Relaxed structures from a DFT study of Mo(CO)6 adsorbed on Si-terminated tetragonal MoSi2(112) precovered with 15.7 Si per nm²

They can include metastable forms and reference structures, such as a clean host or a free molecule. Learned potentials proposed many of the starting structures, and made any amorphous part.

A slab (C6Mo33O6Si106), relaxed in rev-vdW-DF2 with the first 64 atoms held:
151
Lattice="12.8556 0 0 -0.0108 12.8556 0 0 0 32.5" pbc="T T F"
Si 0.033 0.033 6
Si 6.461 0.033 6
Si 3.244 3.247 6
Si 9.672 3.247 6
Si 0.028 6.461 6
Si 6.456 6.461 6
Si 3.239 9.675 6
Si 9.667 9.675 6
Si 4.03 0.817 6.673
Si 10.458 0.817 6.673
Si 0.814 4.031 6.673
Si 7.242 4.031 6.673
Si 4.025 7.245 6.673
Si 10.453 7.245 6.673
Si 0.808 10.459 6.673
Si 7.236 10.459 6.673
Mo 1.63 1.631 7.321
Mo 8.058 1.631 7.321
Mo 4.841 4.845 7.321
Mo 11.269 4.845 7.321
Mo 1.624 8.059 7.321
Mo 8.052 8.059 7.321
Mo 4.836 11.273 7.321
Mo 11.263 11.273 7.321
Si 5.657 2.445 7.968
Si 12.085 2.445 7.968
Si 2.44 5.659 7.968
Si 8.868 5.659 7.968
Si 5.652 8.873 7.968
Si 12.079 8.873 7.968
Si 2.435 12.087 7.968
Si 8.863 12.087 7.968
Si 0.015 0.015 8.641
Si 6.443 0.015 8.641
Si 3.226 3.229 8.641
Si 9.654 3.229 8.641
Si 0.01 6.443 8.641
Si 6.438 6.443 8.641
Si 3.221 9.657 8.641
Si 9.649 9.657 8.641
Mo 4.042 0.829 9.289
Mo 10.47 0.829 9.289
Mo 0.826 4.043 9.289
Mo 7.253 4.043 9.289
Mo 4.037 7.257 9.289
Mo 10.465 7.257 9.289
Mo 0.82 10.471 9.289
Mo 7.248 10.471 9.289
Si 1.642 1.643 9.937
Si 8.069 1.643 9.937
Si 4.853 4.857 9.937
Si 11.281 4.857 9.937
Si 1.636 8.071 9.937
Si 8.064 8.071 9.937
Si 4.847 11.285 9.937
Si 11.275 11.285 9.937
Si 5.639 2.427 10.609
Si 12.066 2.427 10.609
Si 2.422 5.641 10.609
Si 8.85 5.641 10.609
Si 5.633 8.855 10.609
Si 12.061 8.855 10.609
Si 2.417 12.069 10.609
Si 8.845 12.069 10.609
Mo 0.032 0.036 11.239
Mo 6.45 6.433 11.246
Mo 6.444 0.029 11.272
Mo 3.218 3.232 11.294
Mo 9.68 3.243 11.295
Mo 0.004 6.451 11.292
Mo 3.226 9.658 11.278
Mo 9.661 9.675 11.346
Si 7.304 4.001 11.808
Si 4.056 0.824 11.908
Si 10.479 0.841 11.919
Si 0.818 4.01 11.881
Si 4.031 7.274 11.873
Si 10.47 7.279 11.928
Si 7.247 10.46 11.877
Si 0.831 10.514 11.953
Si 4.709 4.872 12.476
Si 1.602 8.035 12.534
Si 8.005 8.006 12.53
Si 1.597 1.586 12.556
Si 8.029 1.628 12.579
Si 4.864 11.234 12.61
Si 11.285 11.291 12.59
Si 11.279 4.807 12.695
Mo 5.641 2.48 13.187
Mo 2.382 5.641 13.187
Mo 5.647 8.766 13.19
Mo 2.516 12.033 13.244
Mo 8.736 12.109 13.224
Mo 8.879 5.69 13.271
Mo 12.064 2.32 13.38
Mo 12.112 8.914 13.378
Si 3.274 9.59 13.835
Si 6.328 0.11 13.885
Si 9.569 3.257 13.855
Si 6.571 4.906 13.94
Si 12.799 6.507 13.865
Si 3.18 3.335 13.957
Si 9.558 9.815 13.998
Si 4.488 6.74 14.338
Si 10.928 0.139 14.406
Si 0.571 4.279 14.428
Si 7.021 10.513 14.45
Si 3.736 1.039 14.511
Si 0.738 0.503 14.587
Si 10.459 7.242 14.623
Si 0.483 10.947 14.64
Si 7.24 7.254 14.795
Si 7.404 2.504 15.066
Si 1.336 8.565 15.088
Si 8.206 0.356 15.589
Si 3.501 11.233 15.636
Si 4.972 3.356 15.651
Si 2.154 6.401 15.676
Si 4.934 9.113 15.699
Si 9.39 4.736 15.799
Si 11.134 9.897 15.771
Si 10.671 2.498 15.924
Si 8.566 8.805 16.057
Si 5.651 12.351 16.206
Si 5.928 5.633 16.256
Si 0.131 2.902 16.35
Si 11.288 5.991 16.502
Si 11.016 12.157 16.619
Si 1.745 1.198 16.742
Si 4.137 7.109 16.834
Si 4.195 1.377 16.869
Si 1.708 10.254 16.907
Si 6.727 10.264 16.861
Si 0.56 5.125 17.024
Si 7.469 3.934 17.101
Si 0.432 12.176 17.05
Si 10.492 8.093 17.189
Si 9.518 0.941 17.487
O 3.756 4.165 18.926
O 0.611 7.639 19.547
C 2.994 4.518 19.715
O 12.292 3.138 20.024
C 0.997 6.709 20.103
C 0.239 3.855 20.432
Mo 1.694 5.103 21.195
C 3.166 6.328 21.948
C 2.4 3.561 22.358
O 3.994 7.01 22.36
C 0.434 5.645 22.732
O 2.803 2.71 23.018
O 12.594 5.941 23.599

A slab (C6Mo33O6Si106), relaxed in rev-vdW-DF2 with the first 64 atoms held:
151
Lattice="12.8556 0 0 -0.0108 12.8556 0 0 0 32.5" pbc="T T F"
Si 0.033 0.033 6
Si 6.461 0.033 6
Si 3.244 3.247 6
Si 9.672 3.247 6
Si 0.028 6.461 6
Si 6.456 6.461 6
Si 3.239 9.675 6
Si 9.667 9.675 6
Si 4.03 0.817 6.672
Si 10.458 0.817 6.672
Si 0.814 4.031 6.672
Si 7.242 4.031 6.672
Si 4.025 7.245 6.672
Si 10.453 7.245 6.672
Si 0.808 10.459 6.672
Si 7.236 10.459 6.672
Mo 1.63 1.631 7.321
Mo 8.058 1.631 7.321
Mo 4.841 4.845 7.321
Mo 11.269 4.845 7.321
Mo 1.624 8.059 7.321
Mo 8.052 8.059 7.321
Mo 4.836 11.273 7.321
Mo 11.263 11.273 7.321
Si 5.657 2.445 7.968
Si 12.085 2.445 7.968
Si 2.44 5.659 7.968
Si 8.868 5.659 7.968
Si 5.652 8.873 7.968
Si 12.079 8.873 7.968
Si 2.435 12.087 7.968
Si 8.863 12.087 7.968
Si 0.015 0.015 8.641
Si 6.443 0.015 8.641
Si 3.226 3.229 8.641
Si 9.654 3.229 8.641
Si 0.01 6.443 8.641
Si 6.438 6.443 8.641
Si 3.221 9.657 8.641
Si 9.649 9.657 8.641
Mo 4.042 0.829 9.289
Mo 10.47 0.829 9.289
Mo 0.826 4.043 9.289
Mo 7.253 4.043 9.289
Mo 4.037 7.257 9.289
Mo 10.465 7.257 9.289
Mo 0.82 10.471 9.289
Mo 7.248 10.471 9.289
Si 1.642 1.643 9.937
Si 8.069 1.643 9.937
Si 4.853 4.857 9.937
Si 11.281 4.857 9.937
Si 1.636 8.071 9.937
Si 8.064 8.071 9.937
Si 4.847 11.285 9.937
Si 11.275 11.285 9.937
Si 5.639 2.427 10.609
Si 12.066 2.427 10.609
Si 2.422 5.641 10.609
Si 8.85 5.641 10.609
Si 5.633 8.855 10.609
Si 12.061 8.855 10.609
Si 2.417 12.069 10.609
Si 8.845 12.069 10.609
Mo 0.025 0.023 11.221
Mo 6.452 6.444 11.229
Mo 6.434 0.02 11.29
Mo 3.226 3.237 11.307
Mo 9.662 3.238 11.274
Mo 0.016 6.468 11.28
Mo 3.23 9.662 11.293
Mo 9.663 9.64 11.361
Si 4.05 0.812 11.908
Si 10.477 0.843 11.888
Si 0.826 4.041 11.898
Si 7.261 4.063 11.889
Si 4.045 7.253 11.888
Si 10.463 7.266 11.918
Si 0.832 10.488 11.911
Si 7.247 10.459 11.888
Si 1.594 1.588 12.467
Si 8.003 1.645 12.522
Si 4.849 4.835 12.594
Si 1.611 8.038 12.559
Si 8.008 7.965 12.556
Si 4.846 11.244 12.632
Si 11.244 11.274 12.558
Si 11.278 4.828 12.677
Mo 5.635 2.439 13.213
Mo 12.08 2.389 13.245
Mo 2.408 5.651 13.209
Mo 5.65 8.775 13.217
Mo 2.426 12.059 13.22
Mo 8.796 12.106 13.176
Mo 8.874 5.601 13.266
Mo 12.1 8.878 13.366
Si 9.676 3.152 13.826
Si 0.076 6.392 13.849
Si 6.39 0.084 13.922
Si 3.25 9.599 13.854
Si 3.16 3.352 13.979
Si 9.539 9.787 14.019
Si 11.091 0.219 14.362
Si 6.899 4.454 14.386
Si 4.551 6.726 14.361
Si 0.237 11.15 14.383
Si 3.669 1.025 14.5
Si 10.672 6.93 14.485
Si 7.087 10.511 14.478
Si 0.792 0.769 14.591
Si 0.739 3.986 14.596
Si 7.251 7.165 14.786
Si 8.691 1.078 15.01
Si 1.257 8.734 15.121
Si 6.706 2.196 15.622
Si 3.509 11.286 15.604
Si 2.195 6.62 15.656
Si 4.957 9.18 15.726
Si 11.246 2.8 15.823
Si 9.542 4.699 15.825
Si 11.143 9.62 15.798
Si 4.583 3.387 15.859
Si 8.539 8.784 16.15
Si 5.773 5.57 16.32
Si 5.502 12.518 16.267
Si 1.417 10.743 16.544
Si 11.718 11.843 16.543
Si 0.328 5.491 16.666
Si 10.221 0.849 16.768
Si 10.962 6.396 16.75
Si 6.738 10.391 16.829
Si 1.447 1 16.91
Si 3.845 1.316 16.91
Si 0.487 3.221 16.897
Si 4.145 7.226 16.927
Si 7.523 4.051 16.974
Si 10.304 8.46 17.75
Si 0.471 12.075 18.289
O 3.811 10.45 19.006
O 7.134 0.949 19.137
C 6.345 0.484 19.835
C 4.237 11.219 19.752
O 2.79 1.874 20.405
C 3.582 1.079 20.661
Mo 4.983 12.518 21.155
C 6.394 11.099 21.645
O 7.181 10.304 21.906
C 3.677 11.712 22.528
C 5.727 0.911 22.621
O 2.952 11.264 23.299
O 6.134 1.601 23.445

A slab (C6Mo33O6Si106), relaxed in rev-vdW-DF2 with the first 64 atoms held:
151
Lattice="12.8556 0 0 -0.0108 12.8556 0 0 0 32.5" pbc="T T F"
Si 0.033 0.033 6
Si 6.461 0.033 6
Si 3.244 3.247 6
Si 9.672 3.247 6
Si 0.028 6.461 6
Si 6.456 6.461 6
Si 3.239 9.675 6
Si 9.667 9.675 6
Si 4.03 0.817 6.672
Si 10.458 0.817 6.672
Si 0.814 4.031 6.672
Si 7.242 4.031 6.672
Si 4.025 7.245 6.672
Si 10.453 7.245 6.672
Si 0.808 10.459 6.672
Si 7.236 10.459 6.672
Mo 1.63 1.631 7.321
Mo 8.058 1.631 7.321
Mo 4.841 4.845 7.321
Mo 11.269 4.845 7.321
Mo 1.624 8.059 7.321
Mo 8.052 8.059 7.321
Mo 4.836 11.273 7.321
Mo 11.263 11.273 7.321
Si 5.657 2.445 7.968
Si 12.085 2.445 7.968
Si 2.44 5.659 7.968
Si 8.868 5.659 7.968
Si 5.652 8.873 7.968
Si 12.079 8.873 7.968
Si 2.435 12.087 7.968
Si 8.863 12.087 7.968
Si 0.015 0.015 8.641
Si 6.443 0.015 8.641
Si 3.226 3.229 8.641
Si 9.654 3.229 8.641
Si 0.01 6.443 8.641
Si 6.438 6.443 8.641
Si 3.221 9.657 8.641
Si 9.649 9.657 8.641
Mo 4.042 0.829 9.289
Mo 10.47 0.829 9.289
Mo 0.826 4.043 9.289
Mo 7.253 4.043 9.289
Mo 4.037 7.257 9.289
Mo 10.465 7.257 9.289
Mo 0.82 10.471 9.289
Mo 7.248 10.471 9.289
Si 1.642 1.643 9.937
Si 8.069 1.643 9.937
Si 4.853 4.857 9.937
Si 11.281 4.857 9.937
Si 1.636 8.071 9.937
Si 8.064 8.071 9.937
Si 4.847 11.285 9.937
Si 11.275 11.285 9.937
Si 5.639 2.427 10.609
Si 12.066 2.427 10.609
Si 2.422 5.641 10.609
Si 8.85 5.641 10.609
Si 5.633 8.855 10.609
Si 12.061 8.855 10.609
Si 2.417 12.069 10.609
Si 8.845 12.069 10.609
Mo 0.032 0.036 11.239
Mo 6.45 6.433 11.246
Mo 6.444 0.029 11.271
Mo 3.218 3.232 11.294
Mo 9.68 3.243 11.295
Mo 0.005 6.452 11.291
Mo 3.226 9.659 11.278
Mo 9.661 9.675 11.346
Si 7.304 4.001 11.809
Si 4.056 0.824 11.908
Si 10.478 0.841 11.918
Si 0.818 4.01 11.88
Si 4.03 7.274 11.873
Si 10.469 7.279 11.928
Si 7.247 10.46 11.876
Si 0.831 10.515 11.953
Si 4.708 4.872 12.476
Si 1.602 8.036 12.534
Si 8.005 8.006 12.53
Si 1.596 1.586 12.556
Si 8.029 1.628 12.579
Si 4.864 11.234 12.61
Si 11.284 11.292 12.59
Si 11.279 4.808 12.696
Mo 5.64 2.48 13.187
Mo 2.381 5.641 13.186
Mo 5.647 8.766 13.19
Mo 2.517 12.034 13.244
Mo 8.735 12.109 13.224
Mo 8.877 5.69 13.271
Mo 12.063 2.32 13.378
Mo 12.112 8.914 13.379
Si 3.274 9.59 13.835
Si 6.328 0.11 13.886
Si 9.569 3.257 13.855
Si 6.569 4.906 13.939
Si 12.8 6.508 13.864
Si 3.18 3.336 13.956
Si 9.558 9.815 13.998
Si 4.489 6.739 14.337
Si 10.929 0.139 14.406
Si 0.567 4.28 14.426
Si 7.02 10.514 14.449
Si 3.734 1.04 14.513
Si 0.739 0.506 14.587
Si 10.458 7.242 14.623
Si 0.481 10.951 14.639
Si 7.241 7.255 14.795
Si 7.403 2.503 15.066
Si 1.335 8.57 15.088
Si 8.208 0.355 15.588
Si 3.503 11.236 15.634
Si 4.972 3.358 15.652
Si 2.155 6.406 15.672
Si 4.935 9.115 15.699
Si 9.386 4.735 15.799
Si 11.134 9.899 15.772
Si 10.672 2.5 15.925
Si 8.566 8.807 16.057
Si 5.65 12.354 16.208
Si 5.928 5.633 16.257
Si 0.131 2.907 16.352
Si 11.277 5.996 16.506
Si 11.015 12.159 16.619
Si 1.745 1.202 16.742
Si 4.137 7.11 16.834
Si 4.194 1.38 16.871
Si 1.708 10.261 16.904
Si 6.729 10.268 16.86
Si 0.553 5.133 17.009
Si 7.467 3.932 17.102
Si 0.43 12.182 17.053
Si 10.489 8.1 17.195
Si 9.517 0.943 17.487
O 3.553 4.141 19.025
O 0.573 7.749 19.456
O 11.883 3.355 19.839
C 2.745 4.504 19.76
C 0.858 6.794 20.032
C 12.724 4.004 20.281
Mo 1.36 5.135 21.149
C 2.836 6.245 22.058
C 1.856 3.523 22.326
C 0.022 5.751 22.586
O 3.658 6.863 22.571
O 2.133 2.627 22.991
O 12.136 6.094 23.395

A slab (C6Mo33O6Si106), relaxed in rev-vdW-DF2 with the first 64 atoms held:
151
Lattice="12.8556 0 0 -0.0108 12.8556 0 0 0 32.5" pbc="T T F"
Si 0.033 0.033 6
Si 6.461 0.033 6
Si 3.244 3.247 6
Si 9.672 3.247 6
Si 0.028 6.461 6
Si 6.456 6.461 6
Si 3.239 9.675 6
Si 9.667 9.675 6
Si 4.03 0.817 6.673
Si 10.458 0.817 6.673
Si 0.814 4.031 6.673
Si 7.242 4.031 6.673
Si 4.025 7.245 6.673
Si 10.453 7.245 6.673
Si 0.808 10.459 6.673
Si 7.236 10.459 6.673
Mo 1.63 1.631 7.321
Mo 8.058 1.631 7.321
Mo 4.841 4.845 7.321
Mo 11.269 4.845 7.321
Mo 1.624 8.059 7.321
Mo 8.052 8.059 7.321
Mo 4.836 11.273 7.321
Mo 11.263 11.273 7.321
Si 5.657 2.445 7.968
Si 12.085 2.445 7.968
Si 2.44 5.659 7.968
Si 8.868 5.659 7.968
Si 5.652 8.873 7.968
Si 12.079 8.873 7.968
Si 2.435 12.087 7.968
Si 8.863 12.087 7.968
Si 0.015 0.015 8.641
Si 6.443 0.015 8.641
Si 3.226 3.229 8.641
Si 9.654 3.229 8.641
Si 0.01 6.443 8.641
Si 6.438 6.443 8.641
Si 3.221 9.657 8.641
Si 9.649 9.657 8.641
Mo 4.042 0.829 9.289
Mo 10.47 0.829 9.289
Mo 0.826 4.043 9.289
Mo 7.253 4.043 9.289
Mo 4.037 7.257 9.289
Mo 10.465 7.257 9.289
Mo 0.82 10.471 9.289
Mo 7.248 10.471 9.289
Si 1.642 1.643 9.937
Si 8.069 1.643 9.937
Si 4.853 4.857 9.937
Si 11.281 4.857 9.937
Si 1.636 8.071 9.937
Si 8.064 8.071 9.937
Si 4.847 11.285 9.937
Si 11.275 11.285 9.937
Si 5.639 2.427 10.609
Si 12.066 2.427 10.609
Si 2.422 5.641 10.609
Si 8.85 5.641 10.609
Si 5.633 8.855 10.609
Si 12.061 8.855 10.609
Si 2.417 12.069 10.609
Si 8.845 12.069 10.609
Mo 0.026 0.015 11.242
Mo 6.452 6.447 11.221
Mo 6.429 0.028 11.283
Mo 3.232 3.243 11.296
Mo 9.667 3.246 11.274
Mo 0.009 6.444 11.328
Mo 3.236 9.664 11.276
Mo 9.659 9.661 11.33
Si 4.058 0.818 11.922
Si 10.452 0.842 11.854
Si 0.82 4.029 11.896
Si 7.271 4.063 11.878
Si 4.043 7.254 11.887
Si 10.486 7.272 11.925
Si 7.237 10.465 11.878
Si 0.83 10.509 11.957
Si 1.607 1.577 12.501
Si 7.995 1.658 12.53
Si 1.615 8.03 12.521
Si 8.005 7.981 12.514
Si 11.276 11.249 12.549
Si 11.281 4.79 12.639
Si 4.831 4.873 12.591
Si 4.855 11.265 12.639
Mo 12.093 2.334 13.231
Mo 5.632 2.472 13.203
Mo 2.367 5.639 13.236
Mo 5.663 8.767 13.201
Mo 8.741 12.132 13.162
Mo 8.899 5.641 13.261
Mo 12.12 8.891 13.32
Mo 2.445 12.042 13.285
Si 3.3 9.6 13.834
Si 9.708 3.171 13.852
Si 3.229 3.329 13.941
Si 6.364 0.129 13.97
Si 12.819 6.426 13.963
Si 9.562 9.844 13.98
Si 11.012 0.195 14.237
Si 6.872 4.571 14.31
Si 4.48 6.756 14.382
Si 0.844 3.878 14.465
Si 7.073 10.547 14.454
Si 0.733 0.622 14.629
Si 3.646 1.018 14.565
Si 10.338 7.354 14.551
Si 7.19 7.158 14.74
Si 0.576 10.843 14.76
Si 8.686 1.072 15.043
Si 1.407 8.509 15.004
Si 6.831 2.417 15.546
Si 9.672 4.769 15.716
Si 4.999 9.188 15.697
Si 11.197 9.898 15.682
Si 3.476 11.219 15.676
Si 11.285 2.796 15.781
Si 2.185 6.415 15.799
Si 4.669 3.415 15.858
Si 8.551 8.739 16.008
Si 5.851 5.627 16.322
Si 11.648 6.008 16.296
Si 5.473 12.446 16.263
Si 11.274 12.156 16.474
Si 1.608 1.421 16.811
Si 0.499 3.555 16.761
Si 6.784 10.367 16.831
Si 4.177 7.243 16.874
Si 9.986 1.174 17.001
Si 3.985 1.387 16.952
Si 7.684 4.17 16.981
Si 1.732 10.228 16.987
Si 10.565 8.037 17.052
Si 0.579 12.237 17.227
Si 0.74 5.74 17.661
O 3.803 4.235 19.086
C 3.231 4.565 20.031
O 12.326 4 20.646
O 1.72 8.08 20.629
C 0.472 4.416 21.029
C 1.903 7.01 21.005
Mo 2.271 5.12 21.756
C 2.666 3.263 22.544
C 4.066 5.802 22.488
O 5.074 6.181 22.892
O 2.896 2.228 22.989
C 1.345 5.661 23.516
O 0.834 5.96 24.501

A slab (Mo32Si106), relaxed in rev-vdW-DF2 with the first 64 atoms held:
138
Lattice="12.8556 0 0 -0.0108 12.8556 0 0 0 32.5" pbc="T T F"
Si 0.033 0.033 6
Si 6.461 0.033 6
Si 3.244 3.247 6
Si 9.672 3.247 6
Si 0.028 6.461 6
Si 6.456 6.461 6
Si 3.239 9.675 6
Si 9.667 9.675 6
Si 4.03 0.817 6.672
Si 10.458 0.817 6.672
Si 0.814 4.031 6.672
Si 7.242 4.031 6.672
Si 4.025 7.245 6.672
Si 10.453 7.245 6.672
Si 0.808 10.459 6.672
Si 7.236 10.459 6.672
Mo 1.63 1.631 7.321
Mo 8.058 1.631 7.321
Mo 4.841 4.845 7.321
Mo 11.269 4.845 7.321
Mo 1.624 8.059 7.321
Mo 8.052 8.059 7.321
Mo 4.836 11.273 7.321
Mo 11.263 11.273 7.321
Si 5.657 2.445 7.968
Si 12.085 2.445 7.968
Si 2.44 5.659 7.968
Si 8.868 5.659 7.968
Si 5.652 8.873 7.968
Si 12.079 8.873 7.968
Si 2.435 12.087 7.968
Si 8.863 12.087 7.968
Si 0.015 0.015 8.641
Si 6.443 0.015 8.641
Si 3.226 3.229 8.641
Si 9.654 3.229 8.641
Si 0.01 6.443 8.641
Si 6.438 6.443 8.641
Si 3.221 9.657 8.641
Si 9.649 9.657 8.641
Mo 4.042 0.829 9.289
Mo 10.47 0.829 9.289
Mo 0.826 4.043 9.289
Mo 7.253 4.043 9.289
Mo 4.037 7.257 9.289
Mo 10.465 7.257 9.289
Mo 0.82 10.471 9.289
Mo 7.248 10.471 9.289
Si 1.642 1.643 9.937
Si 8.069 1.643 9.937
Si 4.853 4.857 9.937
Si 11.281 4.857 9.937
Si 1.636 8.071 9.937
Si 8.064 8.071 9.937
Si 4.847 11.285 9.937
Si 11.275 11.285 9.937
Si 5.639 2.427 10.609
Si 12.066 2.427 10.609
Si 2.422 5.641 10.609
Si 8.85 5.641 10.609
Si 5.633 8.855 10.609
Si 12.061 8.855 10.609
Si 2.417 12.069 10.609
Si 8.845 12.069 10.609
Mo 0.026 0.014 11.242
Mo 6.453 6.448 11.22
Mo 6.429 0.028 11.283
Mo 3.232 3.244 11.296
Mo 9.667 3.246 11.274
Mo 0.009 6.444 11.329
Mo 3.236 9.664 11.277
Mo 9.659 9.661 11.33
Si 4.058 0.818 11.922
Si 10.452 0.842 11.853
Si 0.821 4.029 11.896
Si 7.271 4.063 11.877
Si 4.043 7.254 11.888
Si 10.485 7.272 11.926
Si 7.237 10.465 11.877
Si 0.829 10.509 11.957
Si 1.607 1.577 12.502
Si 7.995 1.658 12.529
Si 1.615 8.03 12.521
Si 8.005 7.981 12.513
Si 11.275 11.25 12.549
Si 11.281 4.79 12.639
Si 4.831 4.874 12.591
Si 4.855 11.265 12.639
Mo 12.092 2.334 13.229
Mo 5.632 2.471 13.201
Mo 2.366 5.638 13.239
Mo 5.662 8.766 13.202
Mo 8.741 12.132 13.162
Mo 8.9 5.641 13.262
Mo 12.12 8.891 13.321
Mo 2.444 12.042 13.286
Si 3.3 9.599 13.835
Si 9.707 3.172 13.852
Si 3.232 3.33 13.944
Si 6.362 0.13 13.97
Si 12.818 6.425 13.965
Si 9.56 9.843 13.979
Si 11.007 0.198 14.239
Si 6.866 4.577 14.306
Si 4.479 6.754 14.383
Si 0.845 3.876 14.463
Si 7.07 10.548 14.454
Si 0.727 0.618 14.626
Si 3.643 1.021 14.567
Si 10.342 7.351 14.554
Si 7.191 7.159 14.737
Si 0.575 10.84 14.757
Si 8.681 1.074 15.041
Si 1.408 8.506 15.004
Si 6.83 2.423 15.545
Si 9.679 4.773 15.714
Si 4.998 9.189 15.698
Si 11.196 9.896 15.681
Si 3.476 11.219 15.677
Si 11.286 2.796 15.778
Si 2.173 6.41 15.808
Si 4.667 3.415 15.865
Si 8.549 8.739 16.008
Si 5.849 5.62 16.329
Si 11.658 6.008 16.308
Si 5.47 12.451 16.265
Si 11.276 12.153 16.472
Si 1.601 1.423 16.805
Si 0.498 3.558 16.758
Si 6.782 10.37 16.831
Si 4.175 7.237 16.866
Si 9.988 1.172 16.994
Si 3.978 1.389 16.96
Si 7.69 4.172 16.977
Si 10.564 8.036 17.049
Si 1.727 10.232 16.983
Si 0.578 12.241 17.231
Si 0.744 5.729 17.693
